Relaxed surfaces of Mg3ZnO4 (Pm-3m)

Miller indices refer to the conventional cell with roughly a = 4.3 Å. A slab's termination, or an adsorbate's site, needn't be the most stable one. Unless it was free, the lattice is the bulk crystal's, which may come from another functional.

A (100) slab (9 Mg, 12 O and 3 Zn atoms), relaxed in r2SCAN with the first 8 atoms held:
24
Lattice="4.2227 0 0 0 4.2227 0 0 0 24.8768" pbc="T T F"
Zn 0 0 11.383
O 2.111 0 11.383
O 0 2.111 11.383
Mg 2.111 2.111 11.383
O 0 0 13.494
Mg 2.111 0 13.494
Mg 0 2.111 13.494
O 2.111 2.111 13.494
O 2.111 0 7.147
O 0 2.111 7.147
Zn 0 0 7.167
Mg 2.111 2.111 7.179
O 0 0 9.272
Mg 2.111 0 9.269
Mg 0 2.111 9.269
O 2.111 2.111 9.276
Zn 0 0 15.628
O 2.111 0 15.598
O 0 2.111 15.598
Mg 2.111 2.111 15.598
Mg 2.111 0 17.677
Mg 0 2.111 17.677
O 2.111 2.111 17.704
O 0 0 17.777

A (110) slab (12 Mg, 16 O and 4 Zn atoms), relaxed in r2SCAN:
32
Lattice="4.2227 0 0 0 5.9718 0 0 0 26.2636" pbc="T T F"
O 0 1.478 7.234
Mg 2.111 1.494 7.357
Mg 0 0.084 8.722
O 2.111 0.06 8.711
Zn 0 2.899 8.657
O 2.111 2.937 8.693
O 0 4.449 10.009
Mg 2.111 4.473 10.015
O 0 1.483 10.231
Mg 2.111 1.496 10.213
Mg 0 3.004 11.634
O 2.111 3 11.643
O 2.111 5.965 11.646
Zn 0 5.969 11.655
O 0 4.498 13.091
Mg 2.111 4.486 13.103
O 0 1.512 13.172
Mg 2.111 1.5 13.16
Mg 0 0.018 14.63
O 2.111 0.014 14.62
Zn 0 2.984 14.608
O 2.111 2.979 14.618
O 0 4.469 16.032
Mg 2.111 4.482 16.05
Mg 2.111 1.488 16.248
O 0 1.463 16.254
Mg 0 3.07 17.541
O 2.111 3.046 17.552
Zn 0 5.884 17.607
O 2.111 5.923 17.571
Mg 2.111 4.48 18.906
O 0 4.464 19.03

A (310) slab (24 Mg, 32 O and 8 Zn atoms), relaxed in r2SCAN with the first 20 atoms held:
64
Lattice="4.2227 0 0 0 13.3534 0 0 0 25.0027" pbc="T T F"
O 0 6.009 11.166
Mg 2.111 6.009 11.166
O 0 12.686 11.166
Mg 2.111 12.686 11.166
Mg 0 4.006 11.834
O 2.111 4.006 11.834
Zn 0 10.683 11.834
O 2.111 10.683 11.834
O 0 2.003 12.501
Mg 2.111 2.003 12.501
O 0 8.68 12.501
Mg 2.111 8.68 12.501
Mg 0 0 13.169
O 2.111 0 13.169
Zn 0 6.677 13.169
O 2.111 6.677 13.169
O 0 4.674 13.837
Mg 2.111 4.674 13.837
O 0 11.35 13.837
Mg 2.111 11.35 13.837
O 0 11.096 7.126
Mg 2.111 11.033 7.218
O 2.111 2.504 7.83
Mg 0 2.471 7.906
Zn 0 9.241 7.851
O 2.111 9.202 7.879
O 0 0.612 8.533
O 0 7.324 8.507
Mg 2.111 0.675 8.595
Mg 2.111 7.32 8.552
Mg 0 11.988 9.031
O 2.111 11.996 9.049
Zn 0 5.419 9.188
O 2.111 5.408 9.18
O 0 3.418 9.713
Mg 2.111 3.415 9.686
O 0 10.008 9.859
Mg 2.111 9.982 9.864
Zn 0 1.306 10.513
O 2.111 1.333 10.528
Mg 0 8.016 10.522
O 2.111 8.013 10.534
Zn 0 2.678 14.503
O 2.111 2.671 14.47
O 2.111 9.348 14.481
Mg 0 9.368 14.473
Mg 2.111 0.693 15.141
O 0 0.679 15.151
O 0 7.297 15.299
Mg 2.111 7.281 15.316
Mg 0 5.275 15.788
O 2.111 5.287 15.8
O 2.111 12.033 15.983
Zn 0 12.051 16.067
Mg 2.111 3.376 16.44
Mg 2.111 10.012 16.415
O 0 10.053 16.442
O 0 3.399 16.541
Mg 0 1.459 17.094
O 2.111 1.476 17.104
Zn 0 8.218 17.136
O 2.111 8.182 17.196
Mg 2.111 13.006 17.804
O 0 12.977 17.922

A (210) slab (18 Mg, 24 O and 6 Zn atoms), relaxed in r2SCAN with the first 16 atoms held:
48
Lattice="4.2227 0 0 0 9.4423 0 0 0 24.7065" pbc="T T F"
O 0 2.833 10.937
Mg 2.111 2.833 10.937
Zn 0 7.554 10.937
O 2.111 7.554 10.937
Mg 0 0.944 11.881
O 2.111 0.944 11.881
O 0 5.665 11.881
Mg 2.111 5.665 11.881
Zn 0 3.777 12.825
O 2.111 3.777 12.825
O 0 8.498 12.825
Mg 2.111 8.498 12.825
O 0 1.888 13.77
Mg 2.111 1.888 13.77
Mg 0 6.61 13.77
O 2.111 6.61 13.77
O 0 0.746 7.126
Mg 2.111 0.724 7.243
Zn 0 5.48 7.226
O 2.111 5.508 7.169
O 0 3.775 8.18
Mg 2.111 3.812 8.202
Mg 0 8.512 8.209
O 2.111 8.489 8.21
Zn 0 1.87 8.863
O 2.111 1.899 8.937
Mg 2.111 6.615 8.937
O 0 6.607 8.953
O 0 0.008 10.033
Mg 0 4.709 10.035
O 2.111 4.73 10.026
Mg 2.111 9.434 10.032
Zn 0 0.019 14.687
O 0 4.699 14.677
Mg 2.111 4.732 14.673
O 2.111 9.428 14.673
O 2.111 2.817 15.742
Mg 0 2.828 15.757
O 0 7.507 15.754
Mg 2.111 7.527 15.774
Mg 2.111 0.897 16.496
O 0 0.962 16.547
O 2.111 5.663 16.514
Zn 0 5.622 16.553
Mg 2.111 3.974 17.445
Mg 0 8.662 17.438
O 2.111 8.645 17.517
O 0 3.918 17.552
